Relaxed structures: P4/mmm TaRu(101) on P63mc AlN(11-20)

6 cells of TaRu(101) on 3 of AlN(11-20), with [1-1-1] along [1-100]; the film is strained by +0.9% and −4.2% in the plane and +2.0% along its normal. The learned potential PET-MAD placed the film on the substrate, for up to three pairs of terminations. DFT then relaxed up to 6 Å on each side of the interface, with the rest of the substrate held and the rest of the film rigid, and the same atoms of each slab alone.

The interface (72 Al, 72 N, 36 Ru and 36 Ta atoms), relaxed in r2SCAN+rVV10:
216
Lattice="0 5.3721 0 -14.9154 0 0 0 0 44.8" pbc="T T F"
N -11.808 0.896 7.002
N -6.837 0.896 7.002
N -1.865 0.896 7.002
N -14.293 4.478 7.003
N -9.321 4.478 7.003
N -4.349 4.478 7.003
Al -10.046 0.734 7.173
Al -5.074 0.734 7.173
Al -0.102 0.734 7.173
Al -12.53 4.64 7.17
Al -7.559 4.64 7.17
Al -2.587 4.64 7.17
N -14.324 1.79 8.522
Al -12.428 1.804 8.485
N -9.353 1.79 8.522
Al -7.456 1.804 8.485
N -4.381 1.79 8.522
Al -2.484 1.804 8.485
N -11.838 3.582 8.52
Al -9.943 3.568 8.484
N -6.867 3.582 8.52
Al -4.971 3.568 8.484
N -1.895 3.582 8.52
Al 0.001 3.568 8.484
N -11.853 0.905 10.078
Al -9.953 0.891 10.097
N -6.881 0.905 10.078
Al -4.981 0.891 10.097
N -1.909 0.905 10.078
Al -0.009 0.891 10.097
N -14.338 4.468 10.077
Al -12.438 4.482 10.096
N -9.366 4.468 10.077
Al -7.466 4.482 10.096
N -4.395 4.468 10.077
Al -2.494 4.482 10.096
N -14.333 1.79 11.63
Al -12.438 1.794 11.632
N -9.361 1.79 11.63
Al -7.466 1.794 11.632
N -4.39 1.79 11.63
Al -2.494 1.794 11.632
N -11.848 3.582 11.629
Al -9.952 3.579 11.632
N -6.876 3.582 11.629
Al -4.98 3.579 11.632
N -1.904 3.582 11.629
Al -0.009 3.579 11.632
N -11.849 0.895 13.179
Al -9.952 0.895 13.179
N -6.878 0.895 13.179
Al -4.98 0.895 13.179
N -1.906 0.895 13.179
Al -0.008 0.895 13.179
N -14.335 4.477 13.179
Al -12.438 4.477 13.179
N -9.364 4.477 13.179
Al -7.466 4.477 13.179
N -4.392 4.477 13.179
Al -2.494 4.477 13.179
N -14.335 1.791 14.729
Al -12.438 1.791 14.729
N -9.364 1.791 14.729
Al -7.466 1.791 14.729
N -4.392 1.791 14.729
Al -2.494 1.791 14.729
N -11.849 3.581 14.729
Al -9.952 3.581 14.729
N -6.878 3.581 14.729
Al -4.98 3.581 14.729
N -1.906 3.581 14.729
Al -0.008 3.581 14.729
N -11.849 0.895 16.28
Al -9.952 0.895 16.28
N -6.878 0.895 16.28
Al -4.98 0.895 16.28
N -1.906 0.895 16.28
Al -0.008 0.895 16.28
N -14.335 4.477 16.28
Al -12.438 4.477 16.28
N -9.364 4.477 16.28
Al -7.466 4.477 16.28
N -4.392 4.477 16.28
Al -2.494 4.477 16.28
N -14.335 1.791 17.831
Al -12.438 1.791 17.831
N -9.364 1.791 17.831
Al -7.466 1.791 17.831
N -4.392 1.791 17.831
Al -2.494 1.791 17.831
N -11.849 3.581 17.831
Al -9.952 3.581 17.831
N -6.878 3.581 17.831
Al -4.98 3.581 17.831
N -1.906 3.581 17.831
Al -0.008 3.581 17.831
N -11.849 0.917 19.392
Al -9.953 0.929 19.393
N -6.878 0.91 19.387
Al -4.981 0.875 19.375
N -1.904 0.858 19.367
Al -0.005 0.879 19.375
Al -2.493 4.442 19.387
N -14.331 4.464 19.384
Al -12.432 4.492 19.391
N -9.369 4.509 19.378
Al -7.472 4.493 19.38
N -4.391 4.453 19.392
N -4.387 1.739 20.934
Al -2.493 1.71 20.926
N -14.331 1.763 20.924
Al -12.434 1.827 20.941
Al -7.475 1.835 20.928
N -9.366 1.876 20.919
Al -4.982 3.532 20.935
N -1.896 3.492 20.912
Al 0.001 3.546 20.927
N -6.875 3.617 20.937
N -11.861 3.631 20.967
Al -9.961 3.665 20.956
N -1.897 0.726 22.44
Al -4.989 0.799 22.452
Al -0.012 0.846 22.471
N -6.861 0.948 22.476
N -11.822 0.958 22.503
Al -9.935 1.052 22.51
Al -2.485 4.32 22.475
N -4.356 4.392 22.487
N -14.358 4.451 22.489
Al -12.463 4.549 22.534
N -9.345 4.644 22.465
Al -7.467 4.551 22.478
N -14.307 1.806 23.896
N -9.287 2.095 23.944
Al -2.467 1.464 24.019
N -4.39 1.62 23.999
Al -12.466 1.928 23.969
Al -7.378 1.885 24.03
N -1.96 3.296 23.987
Al -0.051 3.509 24.005
N -11.848 3.691 24.04
N -6.759 3.689 23.973
Al -4.842 3.511 24.075
Al -9.989 3.916 24.062
Ta -4.527 1.111 25.942
Ta -6.979 4.248 25.905
Ru -14.196 1.505 25.998
Ta -9.4 2.061 25.954
Ta -2.003 3.252 26.029
Ru -11.733 3.101 26.194
Ta -11.884 0.367 26.396
Ru -9.402 4.899 26.409
Ru -2.012 0.433 26.485
Ru -6.951 1.487 26.522
Ru -4.464 3.833 26.567
Ta -14.393 4.441 26.596
Ta -0.653 1.45 28.375
Ru -10.636 1.546 28.44
Ru -8.201 3.313 28.444
Ta -5.773 2.759 28.538
Ta -13.116 2.887 28.502
Ta -8.288 0.615 28.617
Ta -10.759 4.195 28.639
Ta -3.264 4.858 28.569
Ru -5.743 0.059 28.692
Ru -3.25 2.125 28.66
Ru -13.275 0.237 28.78
Ru -0.863 4.016 28.775
Ta -11.92 1.369 30.721
Ru -7.016 1.873 30.829
Ta -9.511 2.951 30.775
Ru -2.072 0.362 30.885
Ta -4.589 1.131 30.893
Ru -14.511 2.162 30.919
Ta -2.077 3.011 30.896
Ru -4.539 3.822 30.886
Ta -7.13 4.536 30.864
Ta -14.494 4.856 30.9
Ru -9.566 0.279 31.058
Ru -12.075 4.015 31.067
Ru -13.309 0.366 33.182
Ru -5.851 0.366 33.182
Ta -8.337 1.262 33.182
Ta -0.879 1.262 33.182
Ru -10.823 2.157 33.182
Ru -3.365 2.157 33.182
Ta -13.309 3.053 33.182
Ta -5.851 3.053 33.182
Ru -8.337 3.947 33.182
Ru -0.879 3.947 33.182
Ta -10.823 4.844 33.182
Ta -3.365 4.844 33.182
Ru -9.615 0.418 35.495
Ru -2.158 0.418 35.495
Ta -12.103 1.31 35.48
Ta -4.645 1.31 35.48
Ru -14.587 2.209 35.495
Ru -7.129 2.209 35.495
Ta -9.617 3.101 35.48
Ta -2.159 3.101 35.48
Ru -12.101 4 35.495
Ru -4.644 4 35.495
Ta -14.589 4.891 35.48
Ta -7.131 4.891 35.48
Ru -13.346 0.421 37.566
Ru -5.888 0.421 37.566
Ru -10.86 2.211 37.566
Ru -3.402 2.211 37.566
Ru -8.374 4.002 37.566
Ru -0.916 4.002 37.566
Ta -8.373 1.313 37.822
Ta -0.915 1.313 37.822
Ta -13.345 3.103 37.822
Ta -5.887 3.103 37.822
Ta -10.859 4.894 37.822
Ta -3.401 4.894 37.822

The strained slab of P4/mmm TaRu(101) alone (36 Ru and 36 Ta atoms), relaxed in r2SCAN+rVV10:
72
Lattice="0 5.3721 0 -14.9154 0 0 0 0 25.6" pbc="T T F"
Ta -11.742 0.843 6.936
Ta -4.284 0.843 6.936
Ta -9.256 2.634 6.936
Ta -1.798 2.634 6.936
Ta -14.228 4.424 6.936
Ta -6.77 4.424 6.936
Ru -14.229 1.738 7.208
Ru -6.771 1.738 7.208
Ru -11.743 3.529 7.208
Ru -4.285 3.529 7.208
Ru -9.257 5.319 7.208
Ru -1.799 5.319 7.208
Ta -8.007 0.836 9.28
Ta -0.549 0.836 9.28
Ru -10.492 1.727 9.295
Ru -3.035 1.727 9.295
Ta -12.979 2.627 9.28
Ta -5.521 2.627 9.28
Ru -8.006 3.518 9.295
Ru -0.549 3.518 9.295
Ta -10.493 4.418 9.28
Ta -3.035 4.418 9.28
Ru -12.978 5.309 9.295
Ru -5.52 5.309 9.295
Ru -14.248 1.758 11.466
Ru -6.79 1.758 11.466
Ru -11.762 3.549 11.466
Ru -4.304 3.549 11.466
Ru -9.276 5.339 11.466
Ru -1.818 5.339 11.466
Ta -11.763 0.887 11.686
Ta -4.306 0.887 11.686
Ta -9.278 2.678 11.686
Ta -1.82 2.678 11.686
Ta -14.249 4.468 11.686
Ta -6.792 4.468 11.686
Ru -13.3 0.365 13.936
Ru -5.842 0.365 13.936
Ta -8.329 1.261 13.935
Ta -0.871 1.261 13.935
Ru -10.814 2.155 13.936
Ru -3.357 2.155 13.936
Ta -13.301 3.052 13.935
Ta -5.843 3.052 13.935
Ru -8.328 3.946 13.936
Ru -0.871 3.946 13.936
Ta -10.815 4.843 13.935
Ta -3.357 4.843 13.935
Ru -9.607 0.417 16.248
Ru -2.149 0.417 16.248
Ta -12.094 1.309 16.233
Ta -4.636 1.309 16.233
Ru -14.579 2.208 16.248
Ru -7.121 2.208 16.248
Ta -9.608 3.099 16.233
Ta -2.151 3.099 16.233
Ru -12.093 3.998 16.248
Ru -4.635 3.998 16.248
Ta -14.58 4.89 16.233
Ta -7.122 4.89 16.233
Ru -13.337 0.419 18.319
Ru -5.88 0.419 18.319
Ru -10.852 2.21 18.319
Ru -3.394 2.21 18.319
Ru -8.366 4.001 18.319
Ru -0.908 4.001 18.319
Ta -8.364 1.311 18.575
Ta -0.907 1.311 18.575
Ta -13.336 3.102 18.575
Ta -5.879 3.102 18.575
Ta -10.85 4.893 18.575
Ta -3.393 4.893 18.575
